Relaxed structures from a DFT study of these cases:
- MoO2Cl2 adsorbed on a full inhibitor layer of aniline (bound by aniline → C6H6N* + ½ H2; 2.0 per nm²) on bare Co(0001)
- the reaction MoO2Cl2 → MoO2Cl* + Cl* at a full inhibitor layer of aniline (bound by aniline → C6H6N* + ½ H2; 2.0 per nm²) on bare Co(0001)
- the reaction [C6H5N]H* + MoO2Cl2 → [C6H5N]MoO2Cl* + HCl at a full inhibitor layer of aniline (bound by aniline → C6H6N* + ½ H2; 2.0 per nm²) on bare Co(0001)
- MoO2Cl2 adsorbed on a full inhibitor layer of aniline (bound by aniline → C6H6N* + ½ H2; 2.0 per nm²), less one molecule per cell, on bare Co(0001)
- the reaction MoO2Cl2 → MoO2Cl* + Cl* at a full inhibitor layer of aniline (bound by aniline → C6H6N* + ½ H2; 2.0 per nm²), less one molecule per cell, on bare Co(0001)
- the reaction MoO2Cl2 → MoOCl2* + O* at a full inhibitor layer of aniline (bound by aniline → C6H6N* + ½ H2; 2.0 per nm²), less one molecule per cell, on bare Co(0001)
- the reaction [C6H5N]H* + MoO2Cl2 → [C6H5N]MoOCl2(OH)* at a full inhibitor layer of aniline (bound by aniline → C6H6N* + ½ H2; 2.0 per nm²), less one molecule per cell, on bare Co(0001)

They can include metastable forms and reference structures, such as a clean host or a free molecule. Learned potentials proposed many of the starting structures, and made any amorphous part.

A slab (C12Co112H12N2, net moment 199.5 μB), relaxed in r2SCAN+rVV10 with the first 56 atoms held:
138
Lattice="13.0347 0 0 -6.5174 11.2884 0 0 0 22.5" pbc="T T F"
Co 3.724 0.537 6
Co 10.242 0.537 6
Co -0.466 1.344 6
Co 6.052 1.344 6
Co 1.862 2.15 6
Co 8.38 2.15 6
Co 4.19 2.957 6
Co 10.707 2.957 6
Co 0 3.763 6
Co 6.517 3.763 6
Co 2.328 4.569 6
Co 8.845 4.569 6
Co -1.862 5.375 6
Co 4.655 5.375 6
Co 0.465 6.182 6
Co 6.983 6.182 6
Co -3.724 6.988 6
Co 2.793 6.988 6
Co -1.397 7.794 6
Co 5.121 7.794 6
Co 0.931 8.601 6
Co 7.448 8.601 6
Co -3.259 9.407 6
Co 3.259 9.407 6
Co -0.931 10.213 6
Co 5.586 10.213 6
Co -5.121 11.02 6
Co 1.397 11.02 6
Co 5.121 0.269 8.001
Co 11.638 0.269 8.001
Co 0.931 1.075 8.001
Co 7.448 1.075 8.001
Co 3.259 1.881 8.001
Co 9.776 1.881 8.001
Co -0.931 2.688 8.001
Co 5.586 2.688 8.001
Co 1.397 3.494 8.001
Co 7.914 3.494 8.001
Co 3.724 4.3 8.001
Co 10.242 4.3 8.001
Co -0.465 5.107 8.001
Co 6.052 5.107 8.001
Co 1.862 5.913 8.001
Co 8.38 5.913 8.001
Co -2.328 6.719 8.001
Co 4.19 6.719 8.001
Co 0 7.526 8.001
Co 6.517 7.526 8.001
Co -4.19 8.332 8.001
Co 2.328 8.332 8.001
Co -1.862 9.138 8.001
Co 4.655 9.138 8.001
Co 0.466 9.945 8.001
Co 6.983 9.945 8.001
Co -3.724 10.751 8.001
Co 2.793 10.751 8.001
Co -0.464 1.361 10.048
Co 0.009 3.778 10.044
Co 6.504 3.762 10.041
Co 2.334 4.583 10.048
Co 0.481 6.197 10.049
Co -1.384 7.806 10.048
Co 3.264 9.423 10.045
Co 1.392 11.03 10.039
Co 3.735 0.543 10.061
Co 10.241 0.568 10.058
Co 6.047 1.353 10.088
Co 8.403 2.138 10.08
Co 1.866 2.152 10.054
Co 4.199 2.965 10.059
Co 10.703 2.966 10.086
Co 8.882 4.577 10.074
Co -1.859 5.373 10.052
Co 4.664 5.391 10.054
Co 7.006 6.189 10.074
Co -3.738 7.008 10.087
Co 2.805 7.003 10.061
Co 5.135 7.806 10.056
Co 0.943 8.611 10.05
Co 7.468 8.631 10.115
Co -3.264 9.406 10.089
Co -0.936 10.231 10.082
Co 5.612 10.219 10.076
Co -5.127 11.015 10.087
Co 11.591 0.288 11.95
Co 7.864 3.522 11.907
Co -2.293 6.697 11.937
Co 0.889 1.121 11.998
Co 7.427 1.05 12.037
Co 3.243 1.938 11.975
Co -0.905 2.707 11.97
Co 1.41 3.516 11.968
Co 3.723 4.311 11.968
Co -0.417 5.121 11.96
Co 6.036 5.124 11.98
Co 1.886 5.927 11.985
Co 4.197 6.734 11.981
Co 0.027 7.523 11.976
Co 6.508 7.53 11.99
Co 2.332 8.338 11.986
Co -1.815 9.107 12.001
Co 4.628 9.155 11.967
Co 0.486 9.934 11.959
Co -3.733 10.783 11.997
Co 2.784 10.769 11.953
Co 5.132 0.26 12.085
Co 9.774 1.939 12.142
Co 5.576 2.692 12.062
Co 10.315 4.336 12.108
Co 8.391 5.877 12.077
Co -4.155 8.284 12.124
Co 6.93 9.974 12.162
N 6.6 1.969 13.641
N 3.883 0.537 13.672
C 7.702 2.829 13.875
C 7.461 4.239 13.894
C -3.12 9.483 13.913
C -3.575 10.843 13.966
C -4.996 11.091 14.019
H 3.629 1.452 14.06
C 9.048 2.329 14.082
C 10.13 3.271 14.139
H 6.435 4.553 14.115
C 9.88 4.685 14.138
C 8.526 5.182 14.09
C 7.606 8.665 14.15
H -2.05 9.322 14.106
H 1.185 0.821 14.234
C -4.023 8.404 14.152
C 7.118 10.009 14.212
H 6.321 1.368 14.411
H 6.923 7.869 14.439
H 9.167 1.345 14.526
H 11.09 2.931 14.511
H -2.382 5.328 14.547
H 8.275 6.081 14.64
H -3.62 7.49 14.56
H 6.133 10.199 14.616

A slab (C12Cl2Co112H12MoN2O2, net moment 199.6 μB), relaxed in r2SCAN+rVV10 with the first 56 atoms held:
143
Lattice="13.0347 0 0 -6.5174 11.2884 0 0 0 22.5" pbc="T T F"
Co 3.724 0.537 6
Co 10.242 0.537 6
Co -0.466 1.344 6
Co 6.052 1.344 6
Co 1.862 2.15 6
Co 8.38 2.15 6
Co 4.19 2.957 6
Co 10.707 2.957 6
Co 0 3.763 6
Co 6.517 3.763 6
Co 2.328 4.569 6
Co 8.845 4.569 6
Co -1.862 5.375 6
Co 4.655 5.375 6
Co 0.465 6.182 6
Co 6.983 6.182 6
Co -3.724 6.988 6
Co 2.793 6.988 6
Co -1.397 7.794 6
Co 5.121 7.794 6
Co 0.931 8.601 6
Co 7.448 8.601 6
Co -3.259 9.407 6
Co 3.259 9.407 6
Co -0.931 10.213 6
Co 5.586 10.213 6
Co -5.121 11.02 6
Co 1.397 11.02 6
Co 5.121 0.269 8.001
Co 11.638 0.269 8.001
Co 0.931 1.075 8.001
Co 7.448 1.075 8.001
Co 3.259 1.881 8.001
Co 9.776 1.881 8.001
Co -0.931 2.688 8.001
Co 5.586 2.688 8.001
Co 1.397 3.494 8.001
Co 7.914 3.494 8.001
Co 3.724 4.3 8.001
Co 10.242 4.3 8.001
Co -0.465 5.107 8.001
Co 6.052 5.107 8.001
Co 1.862 5.913 8.001
Co 8.38 5.913 8.001
Co -2.328 6.719 8.001
Co 4.19 6.719 8.001
Co 0 7.526 8.001
Co 6.517 7.526 8.001
Co -4.19 8.332 8.001
Co 2.328 8.332 8.001
Co -1.862 9.138 8.001
Co 4.655 9.138 8.001
Co 0.466 9.945 8.001
Co 6.983 9.945 8.001
Co -3.724 10.751 8.001
Co 2.793 10.751 8.001
Co 6.5 3.767 10.039
Co -1.87 5.369 10.038
Co 4.652 5.381 10.047
Co 0.47 6.189 10.017
Co -1.393 7.806 10.031
Co 5.142 7.834 10.021
Co 1.4 11.03 10.032
Co 3.732 0.542 10.053
Co 10.242 0.559 10.088
Co -0.476 1.342 10.052
Co 6.042 1.355 10.075
Co 8.395 2.137 10.07
Co 1.859 2.162 10.071
Co 4.194 2.968 10.061
Co 10.703 2.96 10.069
Co 0.023 3.771 10.054
Co 2.337 4.56 10.05
Co 8.879 4.577 10.068
Co 6.998 6.189 10.063
Co -3.748 7.006 10.079
Co 2.799 7.007 10.061
Co 0.956 8.608 10.058
Co 7.468 8.631 10.104
Co -3.267 9.406 10.092
Co 3.263 9.407 10.1
Co -0.939 10.229 10.065
Co 5.611 10.221 10.126
Co -5.126 11.02 10.08
Co 7.856 3.532 11.899
Co -0.466 5.115 11.93
Co 1.829 5.895 11.929
Co -2.311 6.698 11.926
Co -0.002 7.505 11.935
Co 0.474 9.944 11.93
Co 11.595 0.3 12.034
Co 0.892 1.115 11.987
Co 7.416 1.061 12.029
Co 3.262 1.914 11.956
Co -0.906 2.701 11.955
Co 3.742 4.315 12.036
Co 6.034 5.132 11.982
Co 4.259 6.781 11.952
Co 6.525 7.54 11.963
Co -1.815 9.106 11.992
Co -3.717 10.784 12.001
Co 2.75 10.777 11.993
Co 5.144 0.265 12.061
Co 9.746 1.985 12.112
Co 5.572 2.703 12.054
Co 1.388 3.481 12.072
Co 10.312 4.337 12.106
Co 8.381 5.875 12.073
Co -4.143 8.274 12.122
Co 2.282 8.285 12.088
Co 4.63 9.16 12.056
Co 7.012 9.96 12.154
O 2.447 4.737 13.546
N 6.603 2.01 13.625
N 3.936 0.536 13.664
C 7.696 2.878 13.872
C 7.46 4.288 13.894
C -3.022 9.471 13.896
Cl 4.035 10.597 13.912
C -3.497 10.824 13.968
C -4.918 11.044 14.047
H 3.671 1.443 14.066
C 9.036 2.374 14.07
C 10.127 3.3 14.139
H 6.446 4.616 14.141
C 9.887 4.714 14.143
C 8.536 5.215 14.102
Mo 3.52 6.196 14.05
C -3.899 8.371 14.147
H -1.944 9.326 14.07
C 7.729 8.608 14.171
C 7.229 9.943 14.236
H 1.243 0.765 14.269
H 6.305 1.421 14.396
H 9.153 1.376 14.479
H 11.084 2.943 14.504
H -3.469 7.461 14.537
H 7.054 7.807 14.467
H -2.37 5.352 14.55
H 8.289 6.114 14.65
H 6.244 10.114 14.641
Cl 2.084 7.904 14.735
O 4.863 5.912 15.059

A slab (C12Cl2Co112H12MoN2O2, net moment 200.4 μB), relaxed in r2SCAN+rVV10 with the first 56 atoms held:
143
Lattice="13.0347 0 0 -6.5174 11.2884 0 0 0 22.5" pbc="T T F"
Co 3.724 0.537 6
Co 10.242 0.537 6
Co -0.466 1.344 6
Co 6.052 1.344 6
Co 1.862 2.15 6
Co 8.38 2.15 6
Co 4.19 2.957 6
Co 10.707 2.957 6
Co 0 3.763 6
Co 6.517 3.763 6
Co 2.328 4.569 6
Co 8.845 4.569 6
Co -1.862 5.375 6
Co 4.655 5.375 6
Co 0.465 6.182 6
Co 6.983 6.182 6
Co -3.724 6.988 6
Co 2.793 6.988 6
Co -1.397 7.794 6
Co 5.121 7.794 6
Co 0.931 8.601 6
Co 7.448 8.601 6
Co -3.259 9.407 6
Co 3.259 9.407 6
Co -0.931 10.213 6
Co 5.586 10.213 6
Co -5.121 11.02 6
Co 1.397 11.02 6
Co 5.121 0.269 8.001
Co 11.638 0.269 8.001
Co 0.931 1.075 8.001
Co 7.448 1.075 8.001
Co 3.259 1.881 8.001
Co 9.776 1.881 8.001
Co -0.931 2.688 8.001
Co 5.586 2.688 8.001
Co 1.397 3.494 8.001
Co 7.914 3.494 8.001
Co 3.724 4.3 8.001
Co 10.242 4.3 8.001
Co -0.465 5.107 8.001
Co 6.052 5.107 8.001
Co 1.862 5.913 8.001
Co 8.38 5.913 8.001
Co -2.328 6.719 8.001
Co 4.19 6.719 8.001
Co 0 7.526 8.001
Co 6.517 7.526 8.001
Co -4.19 8.332 8.001
Co 2.328 8.332 8.001
Co -1.862 9.138 8.001
Co 4.655 9.138 8.001
Co 0.466 9.945 8.001
Co 6.983 9.945 8.001
Co -3.724 10.751 8.001
Co 2.793 10.751 8.001
Co 0.013 3.774 10.033
Co 4.65 5.352 10.03
Co 0.468 6.186 10.029
Co 6.996 6.173 10.036
Co -3.721 7.005 10.043
Co -1.372 7.809 10.019
Co 5.154 7.807 9.977
Co -3.257 9.408 10.014
Co 5.593 10.217 10.045
Co 3.733 0.542 10.076
Co 10.237 0.567 10.073
Co -0.459 1.365 10.066
Co 6.041 1.353 10.091
Co 1.858 2.133 10.073
Co 8.412 2.156 10.081
Co 4.182 2.974 10.124
Co 10.692 2.986 10.102
Co 6.515 3.744 10.063
Co 2.362 4.588 10.081
Co 8.874 4.577 10.058
Co -1.864 5.374 10.061
Co 2.766 7.044 10.06
Co 0.957 8.624 10.105
Co 7.449 8.613 10.069
Co 3.249 9.415 10.065
Co -0.917 10.24 10.054
Co -5.154 11.037 10.103
Co 1.398 11.038 10.065
Co 4.208 6.746 11.841
Co 11.681 0.244 11.946
Co 1.407 3.499 11.942
Co 7.905 3.586 11.945
Co -0.446 5.114 11.942
Co -2.306 6.761 11.93
Co -0.011 7.52 11.948
Co 6.494 7.488 11.943
Co -1.866 9.139 11.923
Co 4.635 9.093 11.924
Co -3.743 10.691 11.927
Co 7.439 1.13 12.003
Co 3.281 1.877 12.028
Co -0.919 2.714 11.955
Co 6.041 5.13 11.973
Co 1.838 5.938 11.968
Co 8.402 5.971 11.969
Co -4.206 8.344 11.984
Co 2.876 10.735 12.025
Co 5.111 0.248 12.119
Co 0.904 1.097 12.147
Co 9.828 1.892 12.127
Co 5.621 2.685 12.085
Co 10.275 4.389 12.13
Co 0.416 9.93 12.051
Co 6.933 9.873 12.1
Co 3.731 4.318 12.185
Co 2.356 8.29 12.472
O 1.76 9.991 13.293
N 4.017 0.835 13.699
N 6.65 1.923 13.716
C 2.784 0.212 13.917
C 7.854 2.609 13.916
C 7.798 4.042 13.947
C -3.798 10.069 13.947
C 9.023 4.797 14.026
Mo 4.006 6.509 14.09
C -5.09 9.42 14.058
C 0.338 0.339 14.22
C 1.586 0.994 14.157
C 9.117 1.941 14.16
C 10.298 2.71 14.249
C 10.272 4.144 14.204
C 6.759 10.192 14.171
H 6.512 1.125 14.332
H 4.216 1.621 14.314
H 6.863 4.506 14.256
H 8.95 5.853 14.287
H -2.904 9.536 14.261
H 7.903 8.387 14.393
H 9.102 0.904 14.482
H 1.699 2.005 14.534
H 5.864 9.709 14.543
H 12.516 0.877 14.603
H 11.205 2.243 14.609
Cl 3.686 4.213 14.647
H -1.913 4.698 14.581
Cl 1.798 7.141 14.667
O 5.349 7.224 14.837

A slab (C12Cl2Co112H12MoN2O2, net moment 199.6 μB), relaxed in r2SCAN+rVV10 with the first 56 atoms held:
143
Lattice="13.0347 0 0 -6.5174 11.2884 0 0 0 22.5" pbc="T T F"
Co 3.724 0.537 6
Co 10.242 0.537 6
Co -0.466 1.344 6
Co 6.052 1.344 6
Co 1.862 2.15 6
Co 8.38 2.15 6
Co 4.19 2.957 6
Co 10.707 2.957 6
Co 0 3.763 6
Co 6.517 3.763 6
Co 2.328 4.569 6
Co 8.845 4.569 6
Co -1.862 5.375 6
Co 4.655 5.375 6
Co 0.465 6.182 6
Co 6.983 6.182 6
Co -3.724 6.988 6
Co 2.793 6.988 6
Co -1.397 7.794 6
Co 5.121 7.794 6
Co 0.931 8.601 6
Co 7.448 8.601 6
Co -3.259 9.407 6
Co 3.259 9.407 6
Co -0.931 10.213 6
Co 5.586 10.213 6
Co -5.121 11.02 6
Co 1.397 11.02 6
Co 5.121 0.269 8.001
Co 11.638 0.269 8.001
Co 0.931 1.075 8.001
Co 7.448 1.075 8.001
Co 3.259 1.881 8.001
Co 9.776 1.881 8.001
Co -0.931 2.688 8.001
Co 5.586 2.688 8.001
Co 1.397 3.494 8.001
Co 7.914 3.494 8.001
Co 3.724 4.3 8.001
Co 10.242 4.3 8.001
Co -0.465 5.107 8.001
Co 6.052 5.107 8.001
Co 1.862 5.913 8.001
Co 8.38 5.913 8.001
Co -2.328 6.719 8.001
Co 4.19 6.719 8.001
Co 0 7.526 8.001
Co 6.517 7.526 8.001
Co -4.19 8.332 8.001
Co 2.328 8.332 8.001
Co -1.862 9.138 8.001
Co 4.655 9.138 8.001
Co 0.466 9.945 8.001
Co 6.983 9.945 8.001
Co -3.724 10.751 8.001
Co 2.793 10.751 8.001
Co 10.233 0.526 10.03
Co 6.05 1.348 10.024
Co -0.451 1.354 10.015
Co 8.376 2.154 10.041
Co 4.178 2.96 10.04
Co 10.717 2.975 10.047
Co 0.023 3.777 10.024
Co 6.533 3.773 10.02
Co 2.342 4.588 10.028
Co 4.671 5.394 10.044
Co 0.478 6.204 10.036
Co 3.719 0.561 10.061
Co 1.886 2.151 10.079
Co 8.879 4.584 10.11
Co -1.867 5.369 10.059
Co 7.017 6.186 10.061
Co -3.74 7.021 10.097
Co 2.804 7.018 10.102
Co -1.386 7.795 10.054
Co 5.13 7.796 10.056
Co 0.949 8.608 10.084
Co 7.477 8.632 10.094
Co -3.265 9.415 10.082
Co 3.236 9.427 10.134
Co -0.928 10.216 10.06
Co 5.604 10.197 10.053
Co -5.12 11.021 10.084
Co 1.406 11.026 10.125
Co 11.629 0.282 11.899
Co 9.818 1.913 11.92
Co -0.876 2.697 11.915
Co 5.563 2.73 11.892
Co 1.412 3.511 11.95
Co 3.725 4.331 11.948
Co -0.426 5.102 11.937
Co 1.866 5.878 11.949
Co 6.557 7.534 11.933
Co 5.15 0.272 11.961
Co 0.905 1.126 11.987
Co 7.365 1.146 12.028
Co 7.884 3.518 11.974
Co 6.063 5.111 11.951
Co -2.325 6.682 11.954
Co 4.216 6.7 12.034
Co -0.01 7.491 12.005
Co -1.852 9.105 11.962
Co 4.657 9.137 11.985
Co -3.694 10.782 12.003
Co 3.287 1.954 12.114
Co 10.327 4.274 12.144
Co 8.39 5.91 12.104
Co 0.436 9.976 12.084
Co 6.935 9.987 12.103
Co 2.828 10.817 12.119
Co -4.167 8.348 12.176
Co 2.36 8.294 12.178
N 3.646 0.791 13.674
C 9.61 2.948 13.938
Cl 4.03 7.987 13.947
C -5.161 11.281 13.881
N 7.463 1.77 13.956
C 8.157 2.961 13.965
C 7.479 4.215 14.033
C -3.744 11.036 13.968
H 1.039 1.034 14.051
C 8.23 5.441 14.144
C 9.663 5.385 14.139
Cl 0.69 8.412 14.064
C -3.29 9.675 14.062
C 6.928 10.231 14.13
H 4.538 0.664 14.161
H 10.085 1.986 14.155
C 10.351 4.141 14.181
C -4.228 8.617 14.244
C 7.406 8.89 14.16
O 2.762 10.856 14.213
Mo 1.051 11.227 14.177
H 6.43 4.213 14.32
H -2.238 9.504 14.297
H -2.801 6.261 14.431
H 6.703 8.115 14.449
H -1.665 4.095 14.547
H 5.927 10.461 14.478
H 7.732 6.283 14.604
H -3.899 7.708 14.719
O -0.368 10.96 15.474
H -0.436 10.098 15.897
